Relaxed surfaces of NbSeOF7 (Pnma)

Miller indices refer to the conventional cell with roughly a = 11.0 Å, b = 7.9 Å, c = 7.0 Å. A slab's termination, or an adsorbate's site, needn't be the most stable one. Unless it was free, the lattice is the bulk crystal's, which may come from another functional.

A (100) slab (28 F, 4 Nb, 4 O and 4 Se atoms), relaxed in r2SCAN+rVV10:
40
Lattice="6.9471 0 0 0 7.7629 0 0 0 26.1135" pbc="T T F"
F 4.185 5.822 7.368
F 6.945 5.822 7.436
Nb 5.522 5.822 8.628
F 5.562 3.918 8.762
F 5.562 7.727 8.762
F 2.094 4.569 9.192
F 2.094 7.076 9.192
O 0.072 5.822 10.125
F 4.377 5.822 10.15
Se 5.266 1.941 10.326
Se 1.694 5.822 10.307
F 2.596 1.941 10.507
O 6.892 1.941 10.458
F 4.891 0.69 11.456
F 4.891 3.192 11.456
F 1.339 0.048 11.856
F 1.339 3.834 11.856
Nb 1.42 1.941 11.998
F 3.447 5.822 12.931
F 6.229 5.822 12.852
F 6.92 1.941 13.183
F 2.755 1.941 13.261
Nb 4.894 5.822 14.115
F 4.813 3.929 14.257
F 4.813 7.715 14.257
F 1.418 4.571 14.658
F 1.418 7.073 14.658
F 6.069 5.822 15.607
O 3.418 5.822 15.656
Se 5.167 1.941 15.807
Se 1.792 5.822 15.788
F 0.904 1.941 15.963
O 3.545 1.941 15.989
F 5.568 0.687 16.922
F 5.568 3.194 16.922
F 2.089 0.036 17.352
F 2.089 3.845 17.352
Nb 2.049 1.941 17.485
F 0.712 1.941 18.746
F 3.472 1.941 18.678

A (101) slab (56 F, 8 Nb, 8 O and 8 Se atoms), relaxed in r2SCAN+rVV10:
80
Lattice="7.7629 0 0 0 12.944 0 0 0 28.4137" pbc="T T F"
F 5.822 11.845 7.354
F 5.822 1.177 8.938
F 4.58 6.735 8.908
F 7.064 6.735 8.908
Nb 5.822 12.27 9.148
F 1.941 8.057 9.224
F 3.914 12.317 9.266
F 7.73 12.317 9.266
F 5.822 4.048 9.713
F 5.822 10.465 9.705
Se 1.941 0.885 9.828
Se 5.822 7.405 9.898
F 0.695 2.06 10.028
F 3.186 2.06 10.028
F 1.941 10.435 10.599
F 0.04 8.475 11.027
F 3.841 8.475 11.027
Nb 1.941 8.635 10.996
O 5.822 6.338 11.125
O 5.822 12.714 11.212
O 1.941 0.198 11.294
O 1.941 6.54 11.412
Nb 5.822 4.26 11.557
F 3.924 4.409 11.593
F 7.721 4.409 11.593
F 5.822 2.479 12.022
F 4.569 10.87 12.454
F 7.075 10.87 12.454
Se 1.941 5.552 12.711
Se 5.822 12.034 12.695
F 1.941 2.445 12.796
F 1.941 8.844 12.868
F 0.051 0.581 13.214
F 3.831 0.581 13.214
F 5.822 8.21 13.227
F 5.822 4.927 13.341
Nb 1.941 0.671 13.384
F 1.941 11.724 13.531
F 0.687 6.303 13.635
F 3.195 6.303 13.635
F 4.568 2.912 14.778
F 7.076 2.912 14.778
F 5.822 10.435 14.883
Nb 5.822 8.545 15.03
F 1.941 4.289 15.073
F 1.941 1.005 15.187
F 3.932 8.634 15.2
F 7.712 8.634 15.2
F 5.822 0.371 15.545
F 5.822 6.77 15.617
Se 5.822 3.663 15.703
Se 1.941 10.126 15.718
F 0.688 11.29 15.96
F 3.194 11.29 15.96
F 1.941 6.736 16.392
F 0.042 4.806 16.821
F 3.839 4.806 16.821
Nb 1.941 4.955 16.857
O 5.822 2.676 17.001
O 5.822 9.018 17.119
O 1.941 9.445 17.202
O 1.941 2.878 17.288
Nb 5.822 0.58 17.418
F 3.922 0.741 17.387
F 7.722 0.741 17.387
F 5.822 11.725 17.815
F 4.577 7.155 18.386
F 7.068 7.155 18.386
Se 1.941 1.81 18.515
Se 5.822 8.33 18.586
F 1.941 5.168 18.701
F 1.941 11.695 18.709
F 0.033 9.842 19.147
F 3.848 9.842 19.147
F 5.822 1.159 19.19
Nb 1.941 9.89 19.265
F 0.699 2.48 19.505
F 3.182 2.48 19.505
F 1.941 8.038 19.475
F 1.941 10.314 21.059

A (201) slab (84 F, 12 Nb, 12 O and 12 Se atoms), relaxed in r2SCAN+rVV10 with the first 77 atoms held:
120
Lattice="7.7629 0 0 0 17.6729 0 0 0 31.8071" pbc="T T F"
F 5.822 12.549 11.683
F 4.569 15.311 11.828
F 7.075 15.311 11.828
F 1.941 8.212 12.098
Se 5.822 7.462 12.477
Se 5.822 16.322 12.458
F 5.822 2.139 12.921
Nb 5.822 3.971 13.077
F 1.941 15.777 13.097
F 3.925 4.103 13.152
F 7.719 4.103 13.152
O 5.822 6.068 13.324
F 5.822 10.398 13.433
F 0.044 17.574 13.428
F 3.838 17.574 13.428
Nb 5.822 12.269 13.501
F 1.941 1.813 13.641
F 3.925 12.31 13.646
F 7.719 12.31 13.646
Nb 1.941 17.616 13.573
O 1.941 6.143 13.751
F 0.044 8.109 13.922
F 3.838 8.109 13.922
Nb 1.941 8.24 13.997
F 5.822 14.107 13.977
F 1.941 10.073 14.154
Se 1.941 4.749 14.597
Se 1.941 13.562 14.616
F 5.822 3.999 14.976
F 0.688 14.573 15.246
F 3.194 14.573 15.246
F 1.941 17.335 15.391
F 5.822 16.558 15.537
F 4.569 1.627 15.639
F 7.075 1.627 15.639
O 5.822 12.013 15.597
F 0.688 5.123 15.729
F 3.194 5.123 15.729
F 1.941 7.865 15.831
O 1.941 12.41 15.771
F 5.822 7.087 15.976
F 4.569 9.85 16.121
F 7.075 9.85 16.121
F 1.941 2.75 16.391
Se 5.822 2 16.77
Se 5.822 10.86 16.751
F 5.822 14.35 17.214
F 1.941 10.315 17.39
Nb 5.822 16.183 17.371
F 3.925 16.314 17.445
F 7.719 16.314 17.445
O 5.822 0.606 17.617
F 5.822 4.936 17.726
F 0.044 12.113 17.721
F 3.838 12.113 17.721
Nb 5.822 6.807 17.794
F 3.925 6.848 17.94
F 7.719 6.848 17.94
Nb 1.941 12.154 17.866
F 1.941 14.024 17.935
O 1.941 0.681 18.044
F 0.044 2.647 18.216
F 3.838 2.647 18.216
Nb 1.941 2.778 18.29
F 5.822 8.645 18.27
F 1.941 4.611 18.447
Se 1.941 8.1 18.909
Se 1.941 16.961 18.891
F 5.822 16.211 19.269
F 0.688 9.111 19.54
F 3.194 9.111 19.54
F 1.941 11.873 19.684
F 5.822 11.096 19.83
O 5.822 6.551 19.89
F 0.688 17.334 20.022
F 3.194 17.334 20.022
F 1.941 2.403 20.124
F 5.822 0.366 7.39
Nb 5.822 0.106 9.214
F 5.822 15.913 9.162
F 3.907 0.133 9.328
F 7.737 0.133 9.328
F 5.822 1.904 9.719
Se 1.941 1.352 10.332
F 0.7 2.371 10.953
F 3.182 2.371 10.953
F 5.822 4.365 11.263
F 4.58 7.129 11.334
F 7.064 7.129 11.334
O 5.822 17.487 11.318
O 1.941 0.174 11.454
F 4.57 13.796 19.938
F 7.075 13.796 19.938
O 1.941 6.952 20.071
F 4.579 4.376 20.463
F 7.065 4.376 20.463
F 1.941 14.974 20.686
Se 5.822 5.414 21.048
Se 5.822 14.181 21.063
F 5.822 8.86 21.467
F 1.941 4.853 21.72
Nb 5.822 10.69 21.668
F 3.924 10.866 21.691
F 7.72 10.866 21.691
F 0.03 6.656 22.04
F 3.851 6.656 22.04
O 5.822 12.818 21.953
Nb 1.941 6.663 22.158
F 1.941 8.55 22.252
O 1.941 12.918 22.312
F 0.038 14.913 22.506
F 3.844 14.913 22.506
Nb 1.941 15.019 22.587
F 1.941 16.847 22.774
Se 1.941 11.499 23.108
F 5.822 10.671 23.531
F 1.941 6.447 23.989
F 0.699 11.797 24.264
F 3.183 11.797 24.264
F 1.941 14.603 24.398

A (001) slab (56 F, 8 Nb, 8 O and 8 Se atoms), relaxed in r2SCAN+rVV10:
80
Lattice="7.7629 0 0 0 10.9218 0 0 0 30.6762" pbc="T T F"
F 5.822 7.895 7.438
F 5.822 10.66 7.495
F 0.695 1.076 7.978
F 3.186 1.076 7.978
Se 1.941 10.901 8.441
Nb 5.822 9.239 8.701
F 3.916 9.336 8.777
F 7.728 9.336 8.777
O 1.941 0.18 10.048
F 1.941 2.867 10.072
F 5.822 8.045 10.163
O 5.822 10.767 10.173
F 1.941 8.398 10.855
F 1.941 5.646 11.074
F 0.044 1.567 11.463
F 3.837 1.567 11.463
Nb 1.941 1.727 11.536
F 4.581 4.408 11.451
F 7.063 4.408 11.451
Se 5.822 0.012 11.801
Se 5.822 5.513 11.924
Nb 1.941 7.135 12.198
F 4.57 9.811 12.189
F 7.074 9.811 12.189
F 0.037 7.018 12.296
F 3.844 7.018 12.296
F 1.941 0.195 12.659
F 1.941 2.97 12.887
O 5.822 5.27 13.531
F 5.822 2.568 13.586
F 1.941 8.349 13.636
O 1.941 5.651 13.716
F 5.822 7.969 14.311
F 5.822 10.729 14.49
F 0.685 1.126 14.938
F 3.196 1.126 14.938
Nb 5.822 3.765 15.025
F 3.93 3.918 14.954
F 7.715 3.918 14.954
Se 1.941 0.007 15.342
Se 1.941 5.467 15.334
F 0.685 6.587 15.738
F 3.196 6.587 15.738
Nb 5.822 9.226 15.651
F 3.93 9.379 15.723
F 7.715 9.379 15.723
F 5.822 5.268 16.186
F 5.822 2.508 16.365
O 1.941 0.19 16.96
F 1.941 2.888 17.04
F 5.822 8.029 17.09
O 5.822 10.731 17.146
F 1.941 8.43 17.79
F 1.941 5.656 18.017
F 0.037 1.557 18.38
F 3.844 1.557 18.38
Nb 1.941 1.675 18.479
F 4.57 4.35 18.488
F 7.074 4.35 18.488
Se 5.822 0.052 18.752
Se 5.822 5.473 18.876
Nb 1.941 7.188 19.14
F 0.044 7.028 19.213
F 3.837 7.028 19.213
F 4.581 9.869 19.225
F 7.063 9.869 19.225
F 1.941 0.185 19.602
F 1.941 2.937 19.821
F 5.822 2.584 20.513
O 5.822 5.306 20.504
O 1.941 5.64 20.628
F 1.941 8.327 20.604
F 3.916 3.875 21.9
F 7.728 3.875 21.9
Nb 5.822 3.778 21.975
Se 1.941 5.441 22.235
F 0.695 6.537 22.698
F 3.186 6.537 22.698
F 5.822 2.434 23.238
F 5.822 5.199 23.181

A (010) slab (56 F, 8 Nb, 8 O and 8 Se atoms), relaxed in r2SCAN+rVV10:
80
Lattice="6.9471 0 0 0 10.9218 0 0 0 30.2186" pbc="T T F"
F 2.326 3.67 7.45
F 1.148 9.131 7.45
F 5.585 4.183 8.105
F 4.836 9.644 8.105
F 0.962 5.208 9.151
F 2.512 10.669 9.151
F 0.712 2.445 9.318
Nb 2.08 3.677 9.293
O 3.601 5.199 9.336
Se 5.213 5.368 9.308
F 2.761 7.906 9.318
Nb 1.394 9.138 9.293
O 6.82 10.66 9.336
Se 5.207 10.829 9.308
F 3.515 2.491 9.528
F 6.906 7.952 9.528
F 5.683 4.335 10.602
F 4.738 9.796 10.602
F 5.577 1.463 11.247
F 2.056 3.955 11.192
F 4.844 6.924 11.247
F 1.418 9.416 11.192
F 2.143 1.091 11.909
F 1.331 6.552 11.909
O 0.103 0.168 13.146
Nb 5.552 1.649 13.147
F 0.027 2.865 13.1
F 4.211 2.908 13.125
O 3.371 5.629 13.146
Nb 4.868 7.11 13.147
F 3.446 8.325 13.1
F 6.21 8.369 13.125
F 4.399 0.142 13.198
Se 1.75 5.438 13.162
F 6.022 5.603 13.198
Se 1.724 10.898 13.162
F 2.106 1.112 14.409
F 1.367 6.573 14.409
F 5.63 1.555 15.044
F 4.791 7.016 15.044
F 2.156 3.906 15.175
F 1.317 9.367 15.175
F 5.58 4.348 15.809
F 4.841 9.809 15.809
F 0.925 5.319 17.021
F 2.549 10.78 17.021
Se 5.223 0.023 17.057
F 0.737 2.553 17.093
F 3.501 2.596 17.119
Nb 2.079 3.812 17.071
O 3.576 5.293 17.072
Se 5.198 5.484 17.057
F 2.737 8.013 17.093
F 6.92 8.057 17.119
Nb 1.395 9.272 17.071
O 6.844 10.754 17.072
F 5.617 4.37 18.31
F 4.804 9.831 18.31
F 5.529 1.506 19.027
F 2.103 3.997 18.972
F 4.891 6.967 19.027
F 1.37 9.458 18.972
F 2.209 1.126 19.617
F 1.264 6.586 19.617
F 0.041 2.97 20.69
F 3.432 8.431 20.69
Se 1.74 0.093 20.91
O 0.128 0.262 20.882
Nb 5.553 1.784 20.926
F 4.186 3.016 20.901
Se 1.734 5.554 20.91
O 3.346 5.723 20.882
Nb 4.867 7.245 20.926
F 6.235 8.477 20.901
F 4.435 0.253 21.067
F 5.985 5.714 21.067
F 2.111 1.278 22.114
F 1.362 6.739 22.114
F 5.799 1.791 22.768
F 4.621 7.252 22.768

A (210) slab (84 F, 12 Nb, 12 O and 12 Se atoms), relaxed in r2SCAN+rVV10:
120
Lattice="6.9471 0 0 0 18.9824 0 0 0 26.2829" pbc="T T F"
F 6.902 0.044 7.418
F 4.165 0.151 7.417
F 4.971 7.239 7.399
F 3.519 9.535 7.418
F 6.256 9.643 7.417
F 5.45 16.73 7.399
F 0.86 4.574 7.65
Se 5.156 4.726 7.579
F 2.614 14.066 7.65
Se 5.265 14.217 7.579
F 2.226 2.31 7.671
O 3.536 4.694 7.655
F 1.247 11.801 7.671
O 6.885 14.186 7.655
F 5.495 3.046 7.795
F 4.926 12.537 7.795
F 1.369 7.502 8.135
F 2.104 16.994 8.135
Nb 4.931 8.862 8.425
Nb 5.49 18.353 8.425
Nb 2.022 3.696 8.881
Nb 1.451 13.188 8.881
F 5.566 5.123 9.199
F 4.855 14.614 9.199
F 2.008 0.049 9.58
O 3.438 7.914 9.569
F 1.466 9.54 9.58
O 0.036 17.405 9.569
F 5.603 0.814 9.658
F 6.088 8.002 9.667
F 4.817 10.305 9.658
F 4.332 17.494 9.667
F 2.075 5.365 9.829
Se 1.816 7.857 9.763
F 1.398 14.856 9.829
Se 1.657 17.348 9.763
F 0.684 2.964 9.903
F 3.483 3.119 9.901
F 2.789 12.455 9.903
F 6.937 12.61 9.901
F 5.561 4.12 11.903
F 0.069 6.402 11.886
F 4.247 6.513 11.911
F 4.859 13.611 11.903
F 3.404 15.893 11.886
F 6.173 16.004 11.911
Se 5.184 1.613 12.039
Se 5.237 11.104 12.039
F 2.503 1.453 12.123
F 0.97 10.944 12.123
O 6.802 1.539 12.223
F 2.252 8.646 12.162
F 5.609 9.429 12.244
O 3.618 11.031 12.223
F 1.221 18.137 12.162
F 4.812 18.92 12.244
F 2.205 4.351 12.617
F 1.269 13.842 12.617
Nb 5.591 5.741 12.903
Nb 4.83 15.233 12.903
Nb 1.356 0.608 13.38
Nb 2.117 10.099 13.38
F 4.742 1.999 13.665
F 5.678 11.49 13.665
F 2.135 6.411 14.038
F 1.338 15.903 14.038
O 0.145 4.81 14.059
F 5.726 7.195 14.121
O 3.329 14.301 14.059
F 4.695 16.686 14.121
Se 1.764 4.736 14.244
F 4.444 4.896 14.16
Se 1.71 14.228 14.244
F 5.977 14.387 14.16
F 1.386 2.229 14.379
F 0.774 9.328 14.371
F 3.543 9.439 14.397
F 2.088 11.72 14.379
F 2.7 18.819 14.371
F 6.878 18.93 14.397
F 3.464 3.23 16.382
F 6.263 3.385 16.379
F 0.01 12.722 16.382
F 4.158 12.876 16.379
F 4.872 0.984 16.454
Se 5.29 7.984 16.52
F 5.549 10.475 16.454
Se 5.131 17.475 16.52
F 1.344 5.535 16.625
F 2.615 7.838 16.615
F 2.13 15.027 16.625
F 0.859 17.329 16.615
F 4.939 6.3 16.702
O 6.911 7.927 16.714
F 5.482 15.792 16.702
O 3.509 17.418 16.714
F 1.381 1.226 17.084
F 2.092 10.718 17.084
Nb 4.925 2.653 17.402
Nb 5.496 12.144 17.402
Nb 1.457 6.979 17.858
Nb 2.016 16.47 17.858
F 4.843 8.338 18.148
F 5.578 17.829 18.148
F 1.452 3.303 18.488
F 2.022 12.795 18.488
O 3.411 1.655 18.628
F 6.087 1.775 18.633
F 4.721 4.04 18.612
O 0.062 11.146 18.628
F 4.334 11.266 18.633
F 5.7 13.531 18.612
Se 1.791 1.623 18.704
Se 1.682 11.115 18.704
F 2.782 6.198 18.866
F 0.045 6.305 18.864
F 1.497 8.601 18.883
F 0.691 15.689 18.866
F 3.428 15.796 18.864
F 1.976 18.092 18.883

A (120) slab (84 F, 12 Nb, 12 O and 12 Se atoms), relaxed in r2SCAN+rVV10:
120
Lattice="6.9471 0 0 0 23.1819 0 0 0 30.3591" pbc="T T F"
F 6.323 0.504 7.515
F 2.254 0.321 8.34
F 4.513 2.276 8.578
Nb 5.804 1.122 9.187
F 0.245 2.366 9.291
F 5.223 18.528 9.312
F 4.683 22.783 9.423
Se 1.963 22.727 9.851
F 1.372 18.231 9.996
O 0.356 22.93 9.951
F 2.713 3.753 10.341
F 3.614 20.237 10.595
F 2.531 0.893 10.762
F 5.562 4.309 10.906
F 6.38 20.391 11.01
F 5.448 1.459 11.055
F 6.136 13.349 11.093
Nb 5.049 19.125 11.062
O 3.52 17.593 11.219
F 1.037 5.542 11.379
Se 1.921 17.492 11.46
F 6.17 17.701 11.644
Se 5.291 5.83 11.665
O 3.681 5.777 11.848
F 2.112 13.11 11.913
Nb 2.177 4.177 12.06
F 4.323 15.064 12.227
F 1.757 21.777 12.181
F 0.865 2.916 12.282
F 1.625 18.905 12.387
F 4.712 22.38 12.516
F 3.594 3.22 12.824
Nb 5.663 13.936 12.793
F 0.115 15.186 12.819
F 5.139 8.051 12.919
F 4.614 19.399 12.914
F 4.551 12.416 13.031
O 6.895 0.349 13.192
F 5.834 5.274 13.2
Se 5.287 0.617 13.322
Se 1.821 12.358 13.445
O 0.212 12.575 13.525
F 1.24 7.74 13.589
F 2.594 0.56 13.7
F 1.919 5.033 13.763
F 2.454 16.664 13.844
Nb 1.431 22.268 13.992
F 3.488 9.834 14.09
F 0.055 21.003 14.144
F 2.391 13.731 14.316
F 5.443 17.196 14.445
F 6.187 9.998 14.532
F 5.958 2.725 14.693
Nb 4.87 8.717 14.694
F 5.348 14.296 14.661
F 2.737 21.167 14.682
O 3.394 7.24 14.856
F 5.039 23.097 14.883
Se 1.781 7.088 15.099
F 0.906 18.429 15.07
F 6.041 7.352 15.289
Se 5.166 18.693 15.26
F 1.908 2.684 15.476
O 3.554 18.542 15.503
F 4.21 4.614 15.677
F 1.599 11.486 15.698
Nb 2.077 17.065 15.665
F 0.989 23.056 15.666
F 0.76 15.784 15.827
F 1.504 8.586 15.915
F 4.556 12.051 16.043
F 6.892 4.779 16.215
F 3.459 15.948 16.269
Nb 5.517 3.513 16.367
F 4.494 9.117 16.515
F 5.028 20.748 16.597
F 4.353 2.039 16.659
O 6.735 13.206 16.834
F 5.707 18.042 16.771
Se 5.126 13.424 16.914
Se 1.66 1.983 17.037
O 0.052 2.251 17.167
F 1.113 20.508 17.159
F 2.396 13.365 17.328
F 2.333 6.383 17.445
F 1.808 17.73 17.44
F 6.832 10.596 17.54
F 3.353 22.561 17.535
Nb 1.284 11.845 17.566
F 2.235 3.401 17.843
F 5.322 6.877 17.972
F 2.624 10.717 18.132
F 6.082 22.865 18.077
F 5.19 4.004 18.178
Nb 4.77 21.604 18.299
F 4.835 12.671 18.446
O 3.266 20.004 18.511
F 0.777 8.08 18.715
Se 1.657 19.951 18.694
Se 5.026 8.289 18.899
F 5.91 20.24 18.981
O 3.427 8.189 19.141
F 1.499 1.141 19.304
F 0.567 5.39 19.349
Nb 1.899 6.657 19.297
F 0.811 12.432 19.266
F 1.385 21.472 19.453
F 4.416 1.707 19.597
F 3.333 5.544 19.764
F 4.234 22.028 20.019
O 6.591 2.851 20.408
F 5.575 7.55 20.363
Se 4.984 3.055 20.509
F 2.264 2.999 20.936
F 1.724 7.253 21.047
F 6.702 0.234 21.068
Nb 1.143 1.477 21.173
F 2.434 0.323 21.781
F 4.693 2.279 22.019
F 0.624 2.096 22.845

A (110) slab (56 F, 8 Nb, 8 O and 8 Se atoms), relaxed in r2SCAN+rVV10:
80
Lattice="6.9471 0 0 0 13.3995 0 0 0 29.149" pbc="T T F"
F 6.29 12.729 7.435
F 4.488 1.342 7.951
F 2.217 12.791 8.268
F 0.222 1.618 8.603
Nb 5.776 0.404 8.862
F 2.729 3.272 9.277
F 4.648 12.416 9.517
F 5.579 3.969 9.662
F 1.057 5.285 9.767
Se 1.931 12.472 9.938
Se 5.31 5.643 9.965
O 0.323 12.695 9.985
O 3.7 5.641 10.163
F 2.497 0.624 10.43
F 5.426 1.259 10.557
F 5.196 8.112 10.577
Nb 2.194 4.167 10.805
F 3.531 10.142 11.165
F 1.255 8.014 11.308
F 0.881 3.017 11.367
F 5.861 5.538 11.591
F 6.234 10.448 11.59
F 3.609 3.461 11.811
Nb 4.912 9.265 12.081
F 1.926 5.463 12.203
F 1.745 12.201 12.434
O 3.429 7.874 12.638
F 4.704 12.893 12.591
O 6.886 0.785 12.918
Se 1.822 7.799 12.927
Se 5.279 1.08 12.971
F 6.066 8.126 13.063
F 2.582 1.114 13.338
F 1.552 9.46 13.316
F 5.96 3.487 13.726
F 4.492 10.158 13.702
Nb 1.417 13.184 14.036
F 4.226 5.584 14.145
F 1.92 3.656 14.485
F 0.032 12.021 14.529
F 6.915 5.876 14.62
F 5.027 0.841 14.664
F 2.721 12.313 15.004
Nb 5.53 4.713 15.113
F 0.987 1.01 15.423
F 2.455 7.739 15.447
F 4.365 3.384 15.811
F 5.395 8.437 15.833
F 0.882 9.77 16.086
Se 1.668 3.417 16.178
O 0.061 3.712 16.231
Se 5.125 10.098 16.222
O 3.518 10.023 16.511
F 2.243 5.004 16.558
F 5.202 5.696 16.715
F 5.021 12.434 16.946
Nb 2.035 8.632 17.068
F 3.338 1.036 17.338
F 0.713 7.449 17.559
F 1.086 12.359 17.558
F 6.066 1.481 17.782
F 5.692 9.883 17.841
F 3.416 7.755 17.984
Nb 4.753 0.33 18.344
F 1.522 3.238 18.592
F 1.751 9.785 18.572
F 4.45 3.874 18.719
O 3.247 12.256 18.986
O 6.624 5.202 19.164
Se 5.016 5.425 19.211
Se 1.637 12.254 19.184
F 5.891 12.612 19.382
F 1.368 0.528 19.486
F 2.299 5.481 19.632
F 4.218 1.226 19.872
Nb 1.171 4.094 20.287
F 6.725 2.879 20.546
F 4.73 5.106 20.881
F 2.459 3.155 21.198
F 0.657 5.168 21.714

A (011) slab (84 F, 12 Nb, 12 O and 12 Se atoms), relaxed in r2SCAN+rVV10:
120
Lattice="10.4175 0 0 0 10.9218 0 0 0 32.2442" pbc="T T F"
F 9.857 5.919 7.668
F 4.648 10.463 7.668
F 4.782 7.649 7.77
F 9.991 8.733 7.77
F 7.62 7.361 8.026
F 2.411 9.022 8.026
Nb 9.328 7.333 8.752
Nb 4.12 9.05 8.752
F 6.817 0.955 9.698
F 1.608 4.506 9.698
F 0.515 7.018 9.787
F 5.724 9.364 9.787
O 8.547 5.683 9.992
O 3.338 10.7 9.992
F 3.532 7.987 10.21
F 8.74 8.395 10.21
F 6.228 6.655 10.502
F 1.019 9.727 10.502
Se 1.999 5.558 11.007
Se 7.208 10.825 11.007
Se 7.366 5.493 11.086
Se 2.158 10.889 11.086
F 8.384 1.028 11.604
F 3.175 4.433 11.604
O 5.973 0.234 12.014
O 0.764 5.227 12.014
F 0.838 2.53 12.171
F 6.046 2.931 12.171
F 3.687 1.623 12.285
F 8.895 3.838 12.285
F 7.914 6.521 12.359
F 2.705 9.861 12.359
F 0.134 7.94 12.689
F 5.342 8.442 12.689
F 5.323 5.684 12.885
F 3.012 6.979 12.949
F 8.221 9.403 12.949
F 0.115 10.698 12.885
Nb 5.26 1.71 13.355
Nb 0.051 3.751 13.355
Nb 4.671 7.182 13.849
Nb 9.88 9.2 13.849
F 4.599 0.212 14.315
F 6.907 1.463 14.271
F 1.699 3.997 14.271
F 9.808 5.249 14.315
F 9.806 2.497 14.525
F 4.597 2.964 14.525
F 2.037 1.071 14.788
F 7.245 4.39 14.788
F 6.269 7.065 14.883
F 1.06 9.318 14.883
F 9.153 7.981 15.073
F 3.944 8.402 15.073
O 3.932 5.7 15.168
O 9.141 10.683 15.168
F 1.585 6.646 15.527
F 6.794 9.736 15.527
Se 2.536 0.015 16.065
Se 7.745 5.446 16.065
Se 2.672 5.475 16.179
Se 7.881 10.907 16.179
F 3.623 1.185 16.717
F 8.832 4.276 16.717
O 1.276 0.239 17.077
O 6.485 5.222 17.077
F 6.473 2.52 17.172
F 1.265 2.941 17.172
F 9.357 1.604 17.361
F 4.149 3.857 17.361
F 3.172 6.531 17.457
F 8.381 9.851 17.457
F 5.821 7.958 17.719
F 0.612 8.425 17.719
F 0.609 5.673 17.929
F 5.818 10.71 17.929
F 8.719 6.924 17.973
F 3.51 9.458 17.973
Nb 0.537 1.721 18.395
Nb 5.746 3.739 18.395
Nb 10.367 7.171 18.889
Nb 5.158 9.212 18.889
F 2.197 1.518 19.295
F 7.406 3.942 19.295
F 10.303 0.223 19.359
F 5.094 5.237 19.359
F 5.075 2.479 19.556
F 10.284 2.982 19.556
F 7.712 1.061 19.885
F 2.504 4.4 19.885
F 1.522 7.084 19.959
F 6.731 9.298 19.959
F 4.371 7.99 20.073
F 9.58 8.392 20.073
O 9.654 5.694 20.23
O 4.445 10.688 20.23
F 7.242 6.489 20.641
F 2.033 9.894 20.641
Se 8.26 0.033 21.158
Se 3.21 0.097 21.237
Se 3.051 5.428 21.158
Se 8.419 5.364 21.237
F 9.398 1.194 21.742
F 4.189 4.266 21.742
F 1.677 2.526 22.034
F 6.886 2.935 22.034
O 7.079 0.222 22.253
O 1.871 5.239 22.253
F 4.694 1.557 22.457
F 9.903 3.903 22.457
F 8.809 6.416 22.546
F 3.6 9.967 22.546
Nb 6.298 1.872 23.492
Nb 1.089 3.589 23.492
F 8.006 1.9 24.218
F 2.798 3.561 24.218
F 0.427 2.188 24.475
F 5.636 3.272 24.475
F 5.77 0.459 24.576
F 0.561 5.002 24.576
